Relaxed structures from a DFT study of Te on As's site at the As core of the 90° Shockley partial in GaAs (F-43m)

They can include metastable forms and reference structures, such as a clean host or a free molecule. Learned potentials proposed many of the starting structures, and made any amorphous part.

The defect in the dipole's cell (As287Ga288Te, charge +1), relaxed in r2SCAN:
576
Lattice="19.6274 -19.6999 0.0151 21.968 19.6999 -0.0305 0 0 16.0337" pbc="T T T"
As 20.435 -16.826 0.011
Ga 22.727 -15.998 0.011
As 15.689 -13.527 0.012
As 22.627 -13.542 0.008
Ga 18.012 -12.707 0.012
As 10.985 -10.243 0.024
As 17.974 -10.248 0.009
Ga 20.294 -9.435 0.007
As 20.325 -6.977 0.007
As 27.201 -6.996 0.001
Ga 22.641 -6.158 0.003
Ga 29.505 -6.216 0.022
Ga 8.596 -6.111 0.019
Ga 15.706 -6.138 0.001
As 29.566 -3.758 0.02
As 36.227 -3.794 -0.01
As 8.503 -3.657 0.018
As 22.759 -3.696 0.002
Ga 3.809 -2.864 0.015
Ga 18.186 -2.869 0.002
Ga 25.077 -2.877 -0.004
As 18.526 -0.424 0.001
Ga 1.107 0.416 0.022
As 35.467 2.829 0.015
As 21.122 2.872 0.001
As 28.189 2.851 0.005
As 14.355 2.998 -0.01
Ga 23.44 3.716 0.014
Ga 37.777 3.717 -0.007
Ga 16.634 3.751 0
As 30.61 6.119 0.042
As 16.705 6.186 0.005
As 23.573 6.169 0.002
Ga 18.995 6.994 -0.001
Ga 25.896 7.002 0.021
Ga 32.954 6.972 0.003
As 12.132 9.406 -0.013
As 19.019 9.439 0.003
As 25.942 9.454 0.004
Ga 14.426 10.203 0.026
Ga 21.313 10.269 -0.004
Ga 28.271 10.27 0.015
As 21.277 12.722 -0.009
As 28.246 12.731 -0.004
Ga 16.685 13.464 -0.009
Ga 23.579 13.547 -0.011
As 23.472 16.001 -0.021
Ga 18.849 16.8 -0.019
As 3.447 -0.415 0.078
Ga 7.907 0.396 0.058
Ga 30.593 3.642 0.103
As 14.402 12.644 0.068
Ga 31.873 -3.019 0.215
Ga 13.884 0.616 0.269
As 32.431 -0.627 0.727
Ga 11.64 0.607 1.304
As 34.725 -0.614 1.741
Ga 12.18 -6.047 1.944
As 12.24 -3.566 1.853
As 28.791 -0.48 1.948
Ga 24.311 0.427 1.94
As 10.967 2.927 1.895
Ga 8.704 7.005 1.945
As 16.992 -16.814 2.016
Ga 19.297 -15.983 2.018
As 19.176 -13.532 2.013
As 26.047 -13.51 1.989
Ga 14.482 -12.738 2.017
Ga 21.483 -12.716 2.01
As 14.471 -10.258 2.01
As 21.443 -10.261 2.008
As 28.306 -10.263 1.989
Ga 30.615 -9.517 2.002
Ga 9.819 -9.381 2.032
Ga 16.807 -9.431 2.015
Ga 23.744 -9.438 2.007
As 30.607 -7.088 2.01
As 16.842 -6.964 2.02
As 23.769 -6.984 2.006
As 9.829 -6.892 2.018
Ga 19.178 -6.154 2.013
Ga 26.073 -6.182 2.002
As 5.023 -3.668 2.027
As 19.303 -3.693 2.017
As 26.164 -3.723 2
Ga 35.106 -3.035 2.009
Ga 21.638 -2.861 2.003
Ga 28.466 -2.941 2.013
Ga 14.682 -2.809 1.98
As 21.963 -0.411 1.985
Ga 17.493 0.412 2.032
Ga 39.275 0.433 1.973
As 4.24 2.869 1.999
As 17.705 2.869 2.005
As 24.626 2.874 1.992
Ga 34.166 3.583 2.011
Ga 6.494 3.75 1.96
Ga 20.003 3.703 2.008
Ga 26.994 3.68 2.023
Ga 13.207 3.817 1.968
As 27.085 6.147 2.005
As 34.108 6.08 1.997
As 13.267 6.235 2.001
As 20.12 6.157 2.004
Ga 15.568 6.984 2.01
Ga 22.424 6.995 2.007
As 15.577 9.42 2.025
As 29.463 9.44 2.018
As 22.466 9.451 2.003
Ga 17.865 10.242 2.008
Ga 24.778 10.283 2.007
As 17.828 12.689 2.007
As 24.757 12.74 1.998
Ga 20.112 13.526 1.997
Ga 27.077 13.574 2.003
As 20.003 15.979 1.985
Ga 22.283 16.818 1.981
As 21.958 19.274 1.986
Ga 32.889 -6.305 2.115
Ga 7.345 -2.791 2.065
As 15.206 -0.399 2.061
Ga 4.649 0.422 2.066
As 31.712 2.775 2.144
Ga 29.433 6.957 2.05
As 32.854 -3.872 2.24
As 7.031 -0.339 2.203
Ga 31.034 0.399 2.455
As 11.752 -0.362 3.632
Ga 11.191 -2.75 3.913
As 38.075 -0.428 3.915
Ga 27.639 0.403 3.899
Ga 35.695 0.417 3.878
Ga 9.857 3.796 3.925
As 9.845 6.228 3.942
As 20.446 -16.824 4.019
Ga 22.738 -15.996 4.022
As 15.682 -13.54 4.015
As 22.623 -13.546 4.015
Ga 18.007 -12.717 4.015
Ga 24.913 -12.726 4.008
As 10.984 -10.256 4.027
As 17.975 -10.259 4.014
As 24.867 -10.279 4.008
Ga 27.162 -9.484 3.998
Ga 13.31 -9.382 4.006
Ga 20.294 -9.443 4.012
As 20.328 -6.985 4.011
As 27.159 -7.049 4.006
As 13.325 -6.895 3.984
Ga 29.467 -6.34 4.011
Ga 22.64 -6.158 4.007
Ga 15.682 -6.108 4.021
Ga 8.673 -5.997 4.028
As 29.46 -3.922 4
As 36.236 -3.767 4.032
As 22.757 -3.701 4.003
As 15.776 -3.642 4.03
As 8.699 -3.492 4.032
Ga 3.783 -2.876 4.02
Ga 25.069 -2.881 3.998
Ga 18.157 -2.85 4.017
As 3.444 -0.422 4.018
As 25.342 -0.425 3.973
Ga 1.129 0.421 3.995
Ga 14.048 0.395 4.046
Ga 20.861 0.421 4.023
As 28.15 2.826 4.026
As 14.277 2.868 3.956
As 21.144 2.873 4.003
As 35.42 2.86 3.997
As 7.574 2.995 3.99
Ga 16.568 3.685 4.001
Ga 23.471 3.709 3.997
Ga 37.762 3.703 3.979
As 16.674 6.139 4.012
As 23.589 6.169 4.001
Ga 12.135 7.011 4.003
Ga 18.97 6.965 4.006
Ga 25.916 6.998 4.004
Ga 32.946 6.954 4.009
As 12.128 9.438 4.01
As 19.005 9.416 4.007
As 25.966 9.465 4.002
Ga 14.435 10.192 4.038
Ga 21.3 10.256 4.006
Ga 28.297 10.31 4.012
As 21.267 12.71 4.001
As 28.305 12.791 4.001
Ga 16.685 13.482 4.02
Ga 23.567 13.539 3.998
As 23.453 15.99 3.988
Ga 18.851 16.82 3.981
As 18.517 -0.406 4.075
Ga 30.571 3.621 4.136
As 30.599 6.105 4.075
As 14.42 12.623 4.079
Ga 31.668 -3.044 4.242
Ga 8.069 0.606 4.289
As 31.151 -0.637 4.774
Ga 10.307 0.596 5.328
As 28.844 -0.628 5.757
As 34.776 -0.478 5.926
Ga 39.254 0.42 5.928
As 10.938 2.919 5.907
As 16.967 -16.824 6.014
Ga 19.281 -15.996 6.019
As 19.166 -13.541 6.022
As 26.046 -13.508 6.026
Ga 14.518 -12.696 6.018
Ga 21.475 -12.725 6.02
As 21.434 -10.269 6.018
As 28.309 -10.265 6.002
As 14.489 -10.231 6.006
Ga 30.609 -9.492 6.029
Ga 9.82 -9.386 6.03
Ga 16.822 -9.422 6.015
Ga 23.735 -9.449 6.01
As 30.604 -7.061 6.036
As 16.855 -6.963 6.01
As 23.754 -6.998 6.013
As 9.828 -6.898 6.029
Ga 19.188 -6.154 6.013
Ga 26.058 -6.212 6.01
Ga 12.176 -6.049 6.008
As 26.124 -3.763 6.009
As 4.998 -3.698 6.016
As 19.313 -3.698 6.008
As 12.227 -3.564 6.006
Ga 28.421 -3.035 5.984
Ga 21.647 -2.867 6.008
Ga 35.079 -2.944 6.018
Ga 7.306 -2.81 6.015
As 21.98 -0.419 6.015
Ga 24.294 0.438 5.992
As 4.236 2.875 6.014
As 17.683 2.865 6.009
As 24.611 2.884 6.005
Ga 13.227 3.709 5.971
Ga 19.995 3.692 5.999
Ga 26.964 3.704 5.982
Ga 34.242 3.698 6.036
Ga 6.501 3.752 6.019
As 20.114 6.15 6.008
As 13.254 6.159 5.991
As 27.074 6.164 6.012
As 34.161 6.159 6.01
Ga 8.71 6.995 5.963
Ga 15.548 6.957 6.017
Ga 22.422 6.983 6.001
Ga 29.417 6.983 6.044
As 15.571 9.4 6.039
As 22.463 9.439 6.006
As 29.456 9.457 6.023
Ga 17.863 10.222 6.012
Ga 24.775 10.268 6.001
As 17.836 12.668 6.011
As 24.747 12.723 5.999
Ga 20.113 13.531 6.003
Ga 27.064 13.551 5.998
As 20.004 15.989 5.99
Ga 22.286 16.827 5.991
As 21.976 19.286 5.965
Ga 32.897 -6.293 6.093
Ga 14.637 -2.781 6.056
As 6.749 -0.402 6.096
Ga 4.47 0.413 6.056
Ga 17.314 0.42 6.069
As 32.867 -3.857 6.171
As 14.924 -0.331 6.197
As 31.912 2.828 6.153
Ga 32.552 0.445 6.461
As 10.197 -0.389 7.637
Ga 10.814 -2.774 7.913
As 25.496 -0.43 7.931
Ga 27.88 0.405 7.884
Ga 35.934 0.39 7.88
As 28.195 2.848 7.95
Ga 9.872 3.766 7.926
As 20.435 -16.826 8.027
Ga 22.727 -15.998 8.027
As 15.688 -13.527 8.026
As 22.626 -13.542 8.024
Ga 18.011 -12.707 8.028
Ga 24.908 -12.684 8.017
As 10.985 -10.244 8.038
As 17.974 -10.248 8.025
As 24.879 -10.24 8.016
Ga 13.321 -9.409 8.014
Ga 20.294 -9.436 8.023
Ga 27.183 -9.446 8.005
As 20.324 -6.977 8.023
As 27.201 -6.997 8.015
As 13.356 -6.939 7.99
Ga 22.64 -6.159 8.019
Ga 29.505 -6.217 8.032
Ga 8.595 -6.111 8.034
Ga 15.705 -6.138 8.017
As 29.567 -3.758 8.019
As 36.226 -3.793 8.006
As 8.503 -3.657 8.034
As 15.828 -3.683 8.011
As 22.758 -3.697 8.016
Ga 3.809 -2.864 8.032
Ga 18.185 -2.87 8.015
Ga 25.076 -2.876 8.007
As 18.523 -0.425 8.014
As 38.228 -0.435 7.966
Ga 1.107 0.416 8.039
Ga 20.837 0.421 7.992
As 35.462 2.829 8.01
As 7.629 2.876 8
As 21.119 2.871 8.007
As 14.355 2.998 8.008
Ga 23.437 3.716 7.989
Ga 37.773 3.717 8.001
Ga 16.634 3.751 8.016
As 30.61 6.117 8.041
As 9.84 6.2 7.962
As 16.705 6.186 8.022
As 23.573 6.169 8.011
Ga 12.136 6.975 7.993
Ga 18.995 6.994 8.014
Ga 25.896 6.999 8.003
Ga 32.953 6.971 8.015
As 12.132 9.406 8.004
As 19.019 9.439 8.02
As 25.941 9.452 8.011
Ga 14.426 10.203 8.042
Ga 21.313 10.269 8.01
Ga 28.271 10.269 8.025
As 21.277 12.722 8.008
As 28.246 12.73 8.012
Ga 16.685 13.465 8.008
Ga 23.579 13.547 8.006
As 23.472 16 7.996
Ga 18.848 16.8 7.997
As 3.447 -0.415 8.095
Ga 7.908 0.396 8.075
Ga 30.599 3.641 8.099
As 14.402 12.643 8.085
Ga 31.873 -3.02 8.231
Ga 13.884 0.616 8.286
As 32.431 -0.626 8.743
Ga 11.64 0.606 9.321
As 34.725 -0.612 9.758
Ga 26.897 3.731 9.842
As 12.24 -3.565 9.869
As 28.812 -0.505 9.935
Ga 24.301 0.412 9.925
As 10.967 2.927 9.913
As 16.989 -16.814 10.027
Ga 19.295 -15.984 10.032
As 19.176 -13.532 10.029
As 26.047 -13.51 10.005
Ga 14.488 -12.735 10.032
Ga 21.482 -12.717 10.026
As 14.473 -10.255 10.026
As 21.442 -10.262 10.024
As 28.306 -10.263 10.006
Ga 30.615 -9.516 10.018
Ga 9.822 -9.379 10.044
Ga 16.809 -9.43 10.031
Ga 23.743 -9.44 10.024
As 30.606 -7.087 10.024
As 16.842 -6.963 10.036
As 23.767 -6.986 10.022
As 9.829 -6.891 10.033
Ga 19.178 -6.154 10.028
Ga 26.072 -6.187 10.017
Ga 12.181 -6.045 9.96
As 5.023 -3.669 10.044
As 19.3 -3.693 10.032
As 26.161 -3.727 10.013
Ga 28.471 -2.97 10.019
Ga 35.106 -3.033 10.026
Ga 21.634 -2.864 10.014
Ga 14.683 -2.808 9.996
As 21.952 -0.412 9.995
Ga 17.494 0.412 10.047
Ga 39.275 0.433 9.988
As 4.239 2.869 10.016
As 17.709 2.869 10.021
As 24.585 2.868 9.991
Ga 34.201 3.586 10.015
Ga 6.493 3.75 9.977
Ga 20.007 3.703 10.019
Ga 13.208 3.817 9.986
As 34.115 6.084 10.01
As 13.267 6.235 10.018
As 20.12 6.156 10.019
As 27.081 6.17 10.007
Ga 8.704 7.005 9.962
Ga 15.569 6.984 10.027
Ga 22.422 6.995 10.014
Ga 29.446 6.956 10.042
As 15.578 9.419 10.042
As 22.466 9.45 10.018
As 29.463 9.439 10.032
Ga 17.866 10.241 10.025
Ga 24.779 10.277 10.018
As 17.829 12.689 10.024
As 24.758 12.735 10.014
Ga 20.113 13.525 10.014
Ga 27.077 13.572 10.019
As 20.003 15.978 10.001
Ga 22.283 16.817 9.998
As 21.958 19.273 10.002
Ga 32.889 -6.307 10.132
Ga 7.345 -2.792 10.081
As 15.207 -0.399 10.077
Ga 4.649 0.422 10.082
As 31.754 2.763 10.132
As 7.031 -0.34 10.22
As 32.855 -3.873 10.255
Ga 31.047 0.39 10.485
As 11.753 -0.362 11.65
Ga 11.191 -2.75 11.93
As 38.08 -0.428 11.931
Ga 27.599 0.172 11.901
Ga 35.702 0.417 11.894
Ga 9.857 3.796 11.941
As 20.444 -16.824 12.035
Ga 22.736 -15.996 12.038
As 15.685 -13.539 12.032
As 22.622 -13.546 12.031
Ga 18.009 -12.717 12.032
Ga 24.913 -12.726 12.025
As 17.974 -10.259 12.03
As 24.867 -10.279 12.025
As 10.995 -10.236 12.044
Ga 27.161 -9.485 12.015
Ga 13.321 -9.372 12.023
Ga 20.293 -9.446 12.028
As 20.324 -6.989 12.027
As 27.158 -7.05 12.023
As 13.329 -6.888 12
Ga 29.468 -6.345 12.029
Ga 22.634 -6.169 12.024
Ga 15.686 -6.104 12.038
Ga 8.674 -5.997 12.045
As 29.462 -3.927 12.019
As 36.237 -3.767 12.048
As 22.741 -3.713 12.019
As 15.778 -3.639 12.047
As 8.699 -3.492 12.049
Ga 3.783 -2.877 12.036
Ga 25.05 -2.914 12.015
Ga 18.159 -2.848 12.034
As 25.276 -0.453 11.987
As 3.444 -0.423 12.034
Ga 1.128 0.421 12.011
Ga 20.863 0.421 12.039
Te 28.178 2.823 12.043
As 14.281 2.868 11.973
As 21.144 2.873 12.02
As 35.431 2.861 12.015
As 7.573 2.994 12.007
Ga 16.572 3.684 12.018
Ga 23.464 3.721 12.013
Ga 37.771 3.704 11.996
As 16.676 6.139 12.029
As 9.845 6.228 11.959
As 23.582 6.175 12.017
Ga 12.134 7.012 12.02
Ga 18.972 6.964 12.023
Ga 25.905 6.997 12.017
Ga 32.98 6.983 12.025
As 12.128 9.44 12.026
As 19.006 9.415 12.024
As 25.967 9.463 12.018
Ga 21.301 10.254 12.022
Ga 28.299 10.307 12.028
As 21.268 12.708 12.018
As 28.305 12.788 12.017
Ga 16.686 13.481 12.036
Ga 23.568 13.535 12.014
As 23.454 15.988 12.004
Ga 18.852 16.819 11.998
As 18.518 -0.405 12.091
Ga 14.05 0.395 12.064
As 30.624 6.156 12.093
Ga 14.435 10.192 12.055
As 14.421 12.622 12.096
Ga 30.84 3.714 12.165
Ga 31.672 -3.051 12.257
Ga 8.069 0.606 12.306
As 31.151 -0.641 12.796
Ga 10.307 0.596 13.345
As 28.856 -0.647 13.804
As 34.786 -0.481 13.941
Ga 39.256 0.421 13.946
As 10.938 2.919 13.923
As 16.968 -16.823 14.035
Ga 19.281 -15.996 14.038
As 19.166 -13.541 14.039
As 26.045 -13.508 14.043
Ga 14.527 -12.691 14.037
Ga 21.475 -12.725 14.038
As 21.433 -10.27 14.036
As 28.308 -10.265 14.019
As 14.493 -10.226 14.024
Ga 23.735 -9.45 14.028
Ga 30.609 -9.491 14.047
Ga 16.825 -9.419 14.033
As 16.857 -6.961 14.028
As 23.754 -6.999 14.031
As 9.829 -6.896 14.047
Ga 19.189 -6.153 14.031
Ga 26.058 -6.214 14.029
Ga 12.178 -6.047 14.026
As 26.123 -3.765 14.029
As 4.998 -3.698 14.032
As 19.312 -3.697 14.027
As 12.228 -3.562 14.023
Ga 28.428 -3.056 14.013
Ga 21.645 -2.869 14.029
Ga 35.082 -2.947 14.036
Ga 7.305 -2.811 14.032
As 21.975 -0.418 14.036
Ga 24.289 0.429 14.036
As 4.235 2.875 14.03
As 17.688 2.865 14.028
As 24.577 2.883 14.037
Ga 13.227 3.71 13.987
Ga 20.001 3.691 14.022
Ga 6.5 3.752 14.036
As 20.115 6.149 14.027
As 13.254 6.159 14.007
As 27.07 6.199 14.041
As 34.171 6.166 14.031
Ga 8.709 6.996 13.98
Ga 15.549 6.958 14.034
Ga 22.421 6.984 14.027
As 22.463 9.439 14.024
As 29.458 9.459 14.042
Ga 17.863 10.221 14.029
Ga 24.776 10.263 14.023
As 17.836 12.667 14.027
As 24.748 12.719 14.016
Ga 20.113 13.531 14.019
Ga 27.064 13.549 14.015
As 20.004 15.988 14.007
Ga 22.287 16.827 14.007
As 21.977 19.286 13.982
Ga 9.823 -9.383 14.051
As 30.603 -7.06 14.056
Ga 32.897 -6.294 14.109
Ga 14.64 -2.78 14.074
As 6.749 -0.403 14.112
Ga 4.47 0.413 14.072
Ga 17.318 0.42 14.088
Ga 34.285 3.707 14.069
Ga 29.431 6.987 14.087
As 15.571 9.4 14.055
As 32.868 -3.857 14.189
As 14.928 -0.331 14.214
As 31.961 2.833 14.215
Ga 26.875 3.769 14.191
Ga 32.566 0.43 14.479
As 10.197 -0.389 15.654
Ga 10.814 -2.774 15.931
Ga 27.872 0.411 15.928
Ga 35.937 0.39 15.9
Ga 9.871 3.766 15.942
Ga 24.908 -12.684 16.034
As 24.879 -10.24 16.034
Ga 13.322 -9.409 16.033
Ga 27.183 -9.446 16.023
As 13.357 -6.939 16.008
As 15.829 -3.683 16.03
As 25.494 -0.43 15.966
As 38.23 -0.435 15.983
Ga 20.842 0.421 16.021
As 7.629 2.876 16.016
As 9.84 6.2 15.979
Ga 12.136 6.974 16.009
